Relaxed crystal structures

V5S8 (C2/m), relaxed in r2SCAN+rVV10:
{"group": "C2/m", "cell": {"a": 11.305, "b": 6.812, "c": 8.01, "beta": 133.94}, "sites": [["V", "2a", 0, 0, 0], ["V", "4h", 0, 0.2804, 0.5], ["V", "4i", 0.278, 0, 0.0349], ["S", "4i", 0.0158, 0, 0.3199], ["S", "4i", 0.4418, 0, 0.6574], ["S", "8j", 0.2094, 0.2468, 0.1681]]}

VF3 (R-3c), relaxed in r2SCAN+rVV10:
{"group": "R-3c", "cell": {"a": 4.956, "c": 13.469}, "sites": [["V", "6b", 0, 0, 0], ["F", "18e", 0.3681, 0, 0.25]]}

RbCrV2O7 (P2/c), relaxed in r2SCAN+rVV10:
{"group": "P2/c", "cell": {"a": 8.263, "b": 4.848, "c": 6.842, "beta": 101.14}, "sites": [["Rb", "2e", 0, 0.3925, 0.25], ["Cr", "2b", 0.5, 0.5, 0], ["V", "4g", 0.3286, 0.0038, 0.1228], ["O", "2f", 0.5, 0.7128, 0.25], ["O", "4g", 0.1497, 0.1239, 0.6216], ["O", "4g", 0.2936, 0.3237, 0.0197], ["O", "4g", 0.3878, 0.16, 0.3872]]}

TbVO3 (Pnma), relaxed in r2SCAN+rVV10:
{"group": "Pnma", "cell": {"a": 5.611, "b": 7.568, "c": 5.253}, "sites": [["Tb", "4c", 0.0699, 0.25, 0.4799], ["V", "4a", 0, 0, 0], ["O", "4c", 0.4625, 0.25, 0.6095], ["O", "8d", 0.1974, 0.5542, 0.6944]]}

NiV2O6 (P-1), relaxed in r2SCAN+rVV10:
{"group": "P-1", "cell": {"a": 4.753, "b": 7.079, "c": 8.699, "alpha": 102.07, "beta": 90.13, "gamma": 94.95}, "sites": [["Ni", "1a", 0, 0, 0], ["Ni", "2i", 0.0053, 0.0112, 0.6668], ["V", "2i", 0.1131, 0.5818, 0.7631], ["V", "2i", 0.4523, 0.7162, 0.1072], ["V", "2i", 0.4531, 0.7153, 0.4683], ["O", "2i", 0.1121, 0.8253, 0.8016], ["O", "2i", 0.1671, 0.8492, 0.1402], ["O", "2i", 0.1648, 0.8466, 0.4805], ["O", "2i", 0.2187, 0.527, 0.2544], ["O", "2i", 0.289, 0.5206, 0.5839], ["O", "2i", 0.2888, 0.5231, 0.9228], ["O", "2i", 0.3457, 0.1647, 0.3878], ["O", "2i", 0.3453, 0.1634, 0.9949], ["O", "2i", 0.3612, 0.2043, 0.6992]]}

CrVO4 (Cmcm), relaxed in r2SCAN+rVV10:
{"group": "Cmcm", "cell": {"a": 5.565, "b": 8.179, "c": 5.948}, "sites": [["Cr", "4a", 0, 0, 0], ["V", "4c", 0, 0.3574, 0.25], ["O", "8f", 0, 0.237, 0.0266], ["O", "8g", 0.2351, 0.9811, 0.25]]}

SrV4O10 (P-1), relaxed in r2SCAN+rVV10:
{"group": "P-1", "cell": {"a": 6.096, "b": 7.323, "c": 8.877, "alpha": 89.91, "beta": 88, "gamma": 72.6}, "sites": [["Sr", "2i", 0.1803, 0.2068, 0.0181], ["V", "2i", 0.123, 0.965, 0.6608], ["V", "2i", 0.1299, 0.4709, 0.6606], ["V", "2i", 0.4609, 0.3818, 0.3372], ["V", "2i", 0.4701, 0.8862, 0.3359], ["O", "2i", 0.081, 0.4923, 0.8444], ["O", "2i", 0.0876, 0.9637, 0.8458], ["O", "2i", 0.1603, 0.9636, 0.3975], ["O", "2i", 0.1685, 0.4549, 0.405], ["O", "2i", 0.1974, 0.1971, 0.6438], ["O", "2i", 0.2029, 0.702, 0.6284], ["O", "2i", 0.4368, 0.3678, 0.1584], ["O", "2i", 0.4494, 0.9131, 0.1527], ["O", "2i", 0.4699, 0.8802, 0.606], ["O", "2i", 0.4714, 0.384, 0.6278]]}

PrVO3 (Pnma), relaxed in r2SCAN+rVV10:
{"group": "Pnma", "cell": {"a": 5.462, "b": 7.891, "c": 5.482}, "sites": [["Pr", "4c", 0.0364, 0.25, 0.4942], ["V", "4a", 0, 0, 0], ["O", "4c", 0.485, 0.25, 0.5768], ["O", "8d", 0.2156, 0.5424, 0.7157]]}

SrV4O9 (P4/n), relaxed in r2SCAN+rVV10:
{"group": "P4/n", "origin": 2, "cell": {"a": 8.352, "c": 5.089}, "sites": [["Sr", "2c", 0.25, 0.25, 0.3516], ["V", "8g", 0.0397, 0.6578, 0.127], ["O", "2a", 0.25, 0.75, 0], ["O", "8g", 0.0127, 0.6709, 0.4389], ["O", "8g", 0.0419, 0.1429, 0.0223]]}

Rb2V3O8 (P4bm), relaxed in r2SCAN+rVV10:
{"group": "P4bm", "cell": {"a": 8.871, "c": 5.462}, "sites": [["Rb", "4c", 0.1695, 0.6695, 0], ["V", "2a", 0, 0, 0.4715], ["V", "4c", 0.3663, 0.8663, 0.4778], ["O", "2a", 0, 0, 0.7646], ["O", "2b", 0.5, 0, 0.3589], ["O", "4c", 0.3709, 0.8709, 0.7763], ["O", "8d", 0.0847, 0.1921, 0.3681]]}

CsVOF3 (Pbam), relaxed in r2SCAN+rVV10:
{"group": "Pbam", "cell": {"a": 9.05, "b": 11.341, "c": 3.885}, "sites": [["Cs", "4g", 0.0094, 0.1954, 0], ["V", "4h", 0.1775, 0.5336, 0.5], ["O", "4h", 0.1627, 0.9731, 0.5], ["F", "4g", 0.1508, 0.5468, 0], ["F", "4h", 0.0466, 0.3982, 0.5], ["F", "4h", 0.2222, 0.6952, 0.5]]}

CsCrV2O7 (P2/c), relaxed in r2SCAN+rVV10:
{"group": "P2/c", "cell": {"a": 8.705, "b": 4.87, "c": 6.865, "beta": 100.7}, "sites": [["Cs", "2e", 0, 0.3865, 0.25], ["Cr", "2b", 0.5, 0.5, 0], ["V", "4g", 0.3383, 0.0048, 0.1245], ["O", "2f", 0.5, 0.7129, 0.25], ["O", "4g", 0.1675, 0.1189, 0.6248], ["O", "4g", 0.3055, 0.3229, 0.0223], ["O", "4g", 0.3941, 0.1596, 0.3887]]}

K3GaV2O8 (P-3m1), relaxed in r2SCAN+rVV10:
{"group": "P-3m1", "cell": {"a": 5.584, "c": 7.301}, "sites": [["K", "1a", 0, 0, 0], ["K", "2d", "1/3", "2/3", 0.3159], ["Ga", "1b", 0, 0, 0.5], ["V", "2d", "1/3", "2/3", 0.7423], ["O", "2d", "1/3", "2/3", 0.9676], ["O", "6i", 0.1653, 0.8347, 0.6605]]}
